Relaxed structures: Pm-3m NbIr3(100) on F-43m ZnTe(100)

5 cells of NbIr3(100) on 4 of ZnTe(100), with [02-1] along [01-1]; the film is strained by −1.0% and −1.0% in the plane and +0.9% along its normal. The learned potential PET-MAD placed the film on the substrate, for up to three pairs of terminations. DFT then relaxed up to 6 Å on each side of the interface, with the rest of the substrate held and the rest of the film rigid, and the same atoms of each slab alone.

The interface (45 Ir, 15 Nb, 24 Te and 24 Zn atoms), relaxed in r2SCAN+rVV10:
108
Lattice="0 8.606 0 -8.606 0 0 0 0 43.2" pbc="T T F"
Te -4.298 2.135 7.125
Te -8.601 6.438 7.125
Zn -5.872 2.158 9.052
Zn -2.727 2.161 9.057
Zn -7.03 6.464 9.057
Zn -1.569 6.461 9.052
Te -6.455 0.009 10.447
Te -2.15 0.004 10.445
Te -6.453 4.307 10.445
Te -2.152 4.312 10.447
Zn 0 0.021 11.986
Zn -8.605 4.281 11.983
Zn -4.303 4.324 11.986
Zn -4.302 8.584 11.983
Te -4.303 2.151 13.497
Te 0 2.151 13.497
Te -4.303 6.455 13.497
Te 0 6.455 13.497
Zn -6.455 2.151 15.019
Zn -2.151 2.151 15.019
Zn -6.455 6.455 15.019
Zn -2.151 6.455 15.019
Te -6.455 0 16.54
Te -2.151 0 16.54
Te -6.455 4.303 16.54
Te -2.151 4.303 16.54
Zn -4.303 0 18.061
Zn 0 0 18.061
Zn -4.303 4.303 18.061
Zn 0 4.303 18.061
Te -4.303 2.151 19.583
Te 0 2.151 19.583
Te -4.303 6.455 19.583
Te 0 6.455 19.583
Zn -6.491 2.041 21.096
Zn -2.114 2.258 21.098
Zn -6.42 6.429 21.109
Zn -2.186 6.475 21.108
Te -2.393 0.077 22.582
Te -6.226 4.22 22.584
Te -1.915 4.365 22.659
Te -6.701 8.541 22.654
Zn -4.661 0.848 24.171
Zn -3.962 3.447 24.172
Zn -7.866 5.029 24.494
Zn -0.767 7.871 24.499
Te -0.01 2.145 24.561
Te -4.314 6.45 24.634
Ir -7.757 0.428 26.408
Ir -1.73 1.29 26.402
Ir -4.315 2.146 26.375
Ir -6.9 3.003 26.402
Ir -0.874 3.864 26.407
Ir -3.459 4.701 26.424
Ir -6.063 5.593 26.421
Ir -0.012 6.449 26.429
Ir -2.568 7.306 26.422
Ir -5.171 8.198 26.424
Nb -3.478 0.42 28.227
Nb -0.013 2.147 28.247
Nb -5.152 3.873 28.227
Nb -1.734 5.614 28.242
Nb -6.897 7.284 28.242
Ir -6.034 1.301 28.294
Ir -2.597 2.992 28.294
Ir -7.771 4.71 28.302
Ir -4.316 6.45 28.322
Ir -0.859 8.189 28.303
Ir -7.752 0.432 30.278
Ir -1.729 1.284 30.279
Ir -4.316 2.146 30.275
Ir -6.902 3.009 30.279
Ir -0.879 3.861 30.278
Ir -3.453 4.727 30.267
Ir -6.037 5.583 30.265
Ir -0.013 6.449 30.27
Ir -2.594 7.315 30.265
Ir -5.178 8.172 30.267
Nb -3.454 0.426 32.18
Ir -6.038 1.285 32.224
Nb -0.011 2.147 32.18
Ir -2.595 3.006 32.224
Nb -5.175 3.869 32.18
Ir -7.759 4.727 32.224
Nb -1.732 5.59 32.18
Ir -4.317 6.449 32.224
Nb -6.896 7.311 32.18
Ir -0.874 8.17 32.224
Ir -7.757 0.423 34.196
Ir -1.734 1.285 34.194
Ir -4.314 2.144 34.196
Ir -6.897 3.006 34.194
Ir -0.872 3.865 34.196
Ir -3.455 4.727 34.194
Ir -6.036 5.587 34.196
Ir -0.013 6.449 34.194
Ir -2.593 7.308 34.196
Ir -5.176 8.17 34.194
Nb -3.453 0.425 36.116
Ir -6.033 1.285 36.083
Nb -0.011 2.147 36.116
Ir -2.591 3.006 36.083
Nb -5.175 3.868 36.116
Ir -7.754 4.727 36.083
Nb -1.732 5.589 36.116
Ir -4.312 6.448 36.083
Nb -6.896 7.31 36.116
Ir -0.87 8.17 36.083

The strained slab of Pm-3m NbIr3(100) alone (45 Ir and 15 Nb atoms), relaxed in r2SCAN+rVV10:
60
Lattice="0 8.606 0 -8.606 0 0 0 0 23.04" pbc="T T F"
Ir -7.761 0.427 6.682
Ir -1.737 1.288 6.682
Ir -4.319 2.149 6.682
Ir -6.9 3.009 6.682
Ir -0.876 3.87 6.682
Ir -3.458 4.73 6.682
Ir -6.04 5.591 6.682
Ir -0.015 6.452 6.682
Ir -2.597 7.312 6.682
Ir -5.179 8.173 6.682
Nb -3.458 0.427 8.439
Nb -0.016 2.149 8.439
Nb -5.179 3.87 8.439
Nb -1.737 5.591 8.439
Nb -6.9 7.312 8.439
Ir -6.04 1.288 8.56
Ir -2.597 3.01 8.56
Ir -7.761 4.731 8.56
Ir -4.319 6.452 8.56
Ir -0.876 8.173 8.56
Ir -7.761 0.427 10.509
Ir -1.737 1.288 10.508
Ir -4.319 2.149 10.509
Ir -6.9 3.009 10.508
Ir -0.876 3.87 10.509
Ir -3.458 4.731 10.508
Ir -6.04 5.591 10.509
Ir -0.016 6.452 10.508
Ir -2.597 7.312 10.509
Ir -5.179 8.173 10.508
Nb -3.457 0.429 12.419
Nb -0.014 2.15 12.419
Nb -5.178 3.871 12.419
Nb -1.736 5.592 12.419
Nb -6.899 7.313 12.419
Ir -6.041 1.287 12.463
Ir -2.599 3.009 12.463
Ir -7.762 4.73 12.463
Ir -4.32 6.451 12.463
Ir -0.877 8.172 12.463
Ir -7.76 0.425 14.435
Ir -1.737 1.287 14.433
Ir -4.317 2.146 14.435
Ir -6.901 3.009 14.433
Ir -0.875 3.868 14.435
Ir -3.458 4.73 14.433
Ir -6.039 5.589 14.435
Ir -0.016 6.451 14.433
Ir -2.596 7.31 14.435
Ir -5.179 8.172 14.433
Ir -6.036 1.287 16.322
Ir -2.594 3.008 16.322
Ir -7.758 4.729 16.322
Ir -4.315 6.451 16.322
Ir -0.873 8.172 16.322
Nb -3.456 0.428 16.355
Nb -0.014 2.149 16.355
Nb -5.178 3.87 16.355
Nb -1.735 5.591 16.355
Nb -6.899 7.312 16.355

The interface (45 Ir, 15 Nb, 24 Te and 24 Zn atoms), relaxed in r2SCAN+rVV10:
108
Lattice="0 8.606 0 -8.606 0 0 0 0 43.2" pbc="T T F"
Te -4.298 2.135 7.057
Te -8.601 6.438 7.057
Zn -5.872 2.158 8.984
Zn -2.727 2.161 8.989
Zn -7.03 6.464 8.989
Zn -1.569 6.461 8.984
Te -6.455 0.009 10.38
Te -2.15 0.004 10.378
Te -6.453 4.307 10.378
Te -2.152 4.312 10.38
Zn 0 0.021 11.918
Zn -8.605 4.281 11.915
Zn -4.303 4.324 11.918
Zn -4.302 8.584 11.915
Te -4.303 2.151 13.43
Te 0 2.151 13.43
Te -4.303 6.455 13.43
Te 0 6.455 13.43
Zn -6.455 2.151 14.951
Zn -2.151 2.151 14.951
Zn -6.455 6.455 14.951
Zn -2.151 6.455 14.951
Te -6.455 0 16.472
Te -2.151 0 16.472
Te -6.455 4.303 16.472
Te -2.151 4.303 16.472
Zn -4.303 0 17.994
Zn 0 0 17.994
Zn -4.303 4.303 17.994
Zn 0 4.303 17.994
Te -4.303 2.151 19.515
Te 0 2.151 19.515
Te -4.303 6.455 19.515
Te 0 6.455 19.515
Zn -2.121 2.098 21.02
Zn -6.484 2.194 21.019
Zn -2.204 6.39 21.053
Zn -6.402 6.507 21.052
Te -6.277 0.078 22.559
Te -2.342 4.212 22.559
Te -6.615 4.329 22.556
Te -2.003 8.569 22.559
Zn -0.34 5.156 24.119
Zn -8.288 7.728 24.121
Zn -3.937 0.792 24.212
Zn -4.711 3.51 24.236
Te -8.602 2.139 24.573
Te -4.298 6.446 24.591
Ir -4.301 2.135 26.386
Ir -7.787 0.408 26.504
Nb -1.799 1.22 26.492
Nb -6.806 3.046 26.498
Ir -0.817 3.86 26.504
Nb -3.352 4.656 26.527
Ir -5.989 5.592 26.549
Nb -8.604 6.436 26.451
Nb -5.248 8.22 26.529
Ir -2.611 7.281 26.552
Ir -3.482 0.407 28.417
Ir -6.039 1.313 28.411
Ir -8.604 2.134 28.404
Ir -2.563 2.955 28.41
Ir -5.119 3.862 28.418
Ir -7.726 4.71 28.414
Ir -1.711 5.566 28.413
Ir -4.301 6.437 28.443
Ir -6.89 7.308 28.412
Ir -0.876 8.165 28.414
Ir -7.745 0.415 30.393
Nb -1.715 1.27 30.427
Ir -4.301 2.134 30.389
Nb -6.887 2.997 30.427
Ir -0.856 3.852 30.393
Nb -3.435 4.717 30.427
Ir -6.021 5.574 30.397
Nb -8.604 6.437 30.434
Ir -2.581 7.299 30.397
Nb -5.167 8.156 30.427
Ir -3.441 0.413 32.341
Ir -6.022 1.273 32.342
Ir -8.604 2.134 32.341
Ir -2.579 2.994 32.342
Ir -5.162 3.855 32.341
Ir -7.743 4.715 32.342
Ir -1.72 5.577 32.341
Ir -4.301 6.436 32.342
Ir -6.883 7.298 32.341
Ir -0.858 8.158 32.342
Ir -7.744 0.411 34.329
Ir -4.301 2.132 34.329
Ir -0.859 3.854 34.329
Ir -6.022 5.575 34.329
Ir -2.58 7.296 34.329
Nb -1.718 1.274 34.382
Nb -6.882 2.995 34.382
Nb -3.439 4.716 34.382
Nb -8.603 6.437 34.382
Nb -5.16 8.159 34.382
Ir -3.437 0.412 36.173
Ir -6.019 1.272 36.173
Ir -8.601 2.133 36.173
Ir -2.577 2.993 36.173
Ir -5.159 3.854 36.173
Ir -7.74 4.714 36.173
Ir -1.716 5.575 36.173
Ir -4.298 6.435 36.173
Ir -6.88 7.296 36.173
Ir -0.856 8.156 36.173

The strained slab of Pm-3m NbIr3(100) alone (45 Ir and 15 Nb atoms), relaxed in r2SCAN+rVV10:
60
Lattice="0 8.606 0 -8.606 0 0 0 0 23.04" pbc="T T F"
Nb -1.719 1.273 6.646
Nb -6.883 2.994 6.646
Nb -3.44 4.715 6.646
Nb -8.604 6.437 6.646
Nb -5.161 8.158 6.646
Ir -7.742 0.412 6.732
Ir -4.3 2.133 6.732
Ir -0.857 3.854 6.732
Ir -6.021 5.575 6.732
Ir -2.578 7.296 6.732
Ir -3.439 0.412 8.607
Ir -6.021 1.272 8.607
Ir -8.603 2.133 8.607
Ir -2.579 2.994 8.607
Ir -5.161 3.854 8.607
Ir -7.742 4.715 8.607
Ir -1.718 5.575 8.607
Ir -4.3 6.436 8.607
Ir -6.882 7.297 8.607
Ir -0.858 8.157 8.607
Ir -7.742 0.412 10.573
Nb -1.718 1.272 10.597
Ir -4.3 2.133 10.573
Nb -6.882 2.994 10.597
Ir -0.858 3.854 10.573
Nb -3.44 4.715 10.597
Ir -6.021 5.576 10.573
Nb -8.603 6.436 10.597
Ir -2.579 7.297 10.573
Nb -5.161 8.157 10.597
Ir -3.44 0.412 12.519
Ir -6.021 1.272 12.52
Ir -8.604 2.134 12.519
Ir -2.579 2.994 12.52
Ir -5.161 3.855 12.519
Ir -7.742 4.715 12.52
Ir -1.719 5.576 12.519
Ir -4.3 6.436 12.52
Ir -6.883 7.297 12.519
Ir -0.858 8.157 12.52
Ir -7.743 0.41 14.507
Ir -4.301 2.132 14.507
Ir -0.858 3.853 14.507
Ir -6.022 5.574 14.507
Ir -2.579 7.295 14.507
Nb -1.717 1.273 14.559
Nb -6.881 2.994 14.559
Nb -3.439 4.715 14.559
Nb -8.602 6.437 14.559
Nb -5.16 8.158 14.559
Ir -3.437 0.411 16.351
Ir -6.019 1.271 16.351
Ir -8.6 2.132 16.351
Ir -2.576 2.992 16.351
Ir -5.158 3.853 16.351
Ir -7.74 4.713 16.351
Ir -1.716 5.574 16.351
Ir -4.297 6.434 16.351
Ir -6.879 7.296 16.351
Ir -0.855 8.156 16.351

The interface (45 Ir, 15 Nb, 24 Te and 24 Zn atoms), relaxed in r2SCAN+rVV10:
108
Lattice="0 8.606 0 -8.606 0 0 0 0 40.32" pbc="T T F"
Zn -0.003 0.005 6.524
Zn -4.306 4.308 6.524
Te -4.299 1.874 6.568
Te -8.604 2.439 6.572
Te -8.602 6.177 6.568
Te -4.301 6.742 6.572
Zn -6.45 2.152 8.161
Zn -2.15 2.154 8.163
Zn -6.452 6.457 8.163
Zn -2.147 6.455 8.161
Te -6.468 0.002 9.699
Te -2.138 0 9.698
Te -6.441 4.303 9.698
Te -2.165 4.304 9.699
Zn -4.303 0 11.223
Zn 0 0 11.223
Zn -4.303 4.303 11.223
Zn 0 4.303 11.223
Te -4.303 2.151 12.745
Te 0 2.151 12.745
Te -4.303 6.455 12.745
Te 0 6.455 12.745
Zn -6.455 2.151 14.266
Zn -2.151 2.151 14.266
Zn -6.455 6.455 14.266
Zn -2.151 6.455 14.266
Te -6.455 0 15.787
Te -2.151 0 15.787
Te -6.455 4.303 15.787
Te -2.151 4.303 15.787
Zn -4.303 0 17.309
Zn 0 0 17.309
Zn -4.303 4.303 17.309
Zn 0 4.303 17.309
Te -0.063 2.168 18.767
Te -4.404 6.457 18.793
Te -4.138 2.162 18.901
Te -8.588 6.436 18.868
Zn -6.418 2.154 20.103
Zn -2.223 6.452 20.217
Zn -6.447 6.619 20.53
Zn -1.995 2.258 20.678
Te -6.633 4.253 21.718
Te -7.206 0.314 21.845
Te -2.125 8.492 21.822
Te -3.256 4.632 22.241
Zn -0.593 3.594 22.359
Zn -4.863 7.908 22.379
Ir -3.303 0.249 24.146
Ir -5.907 1.083 24.14
Ir -8.448 1.926 24.141
Ir -2.44 2.795 24.07
Ir -5.056 3.693 24.059
Ir -7.593 4.577 24.15
Ir -1.539 5.41 24.112
Ir -4.16 6.271 24.133
Ir -0.739 7.951 24.12
Ir -6.77 7.125 24.162
Nb -4.183 1.972 25.924
Nb -0.73 3.663 25.932
Nb -5.871 5.406 25.941
Nb -2.438 7.136 25.942
Nb -7.596 0.217 25.976
Ir -1.578 1.104 26.019
Ir -6.751 2.817 26.02
Ir -3.302 4.521 25.993
Ir -8.479 6.25 26.036
Ir -5.022 7.991 26.037
Ir -3.305 0.234 27.986
Ir -5.892 1.101 27.987
Ir -8.469 1.956 27.98
Ir -2.438 2.816 27.984
Ir -5.023 3.678 27.987
Ir -7.613 4.538 27.987
Ir -1.586 5.399 27.985
Ir -4.164 6.256 27.983
Ir -6.746 7.119 27.99
Ir -0.719 7.979 27.99
Nb -7.606 0.236 29.894
Ir -1.584 1.095 29.938
Nb -4.163 1.957 29.894
Ir -6.747 2.816 29.938
Nb -0.721 3.679 29.894
Ir -3.305 4.537 29.938
Nb -5.884 5.4 29.894
Ir -8.469 6.258 29.938
Nb -2.442 7.121 29.894
Ir -5.026 7.98 29.938
Ir -3.303 0.233 31.91
Ir -5.886 1.095 31.909
Ir -8.466 1.954 31.91
Ir -2.443 2.816 31.909
Ir -5.024 3.675 31.91
Ir -7.607 4.537 31.909
Ir -1.581 5.396 31.91
Ir -4.165 6.258 31.909
Ir -6.745 7.118 31.91
Ir -0.722 7.98 31.909
Nb -7.605 0.235 33.83
Ir -1.579 1.095 33.797
Nb -4.163 1.957 33.83
Ir -6.743 2.816 33.797
Nb -0.72 3.678 33.83
Ir -3.3 4.537 33.797
Nb -5.884 5.399 33.83
Ir -8.464 6.258 33.797
Nb -2.442 7.12 33.83
Ir -5.021 7.979 33.797
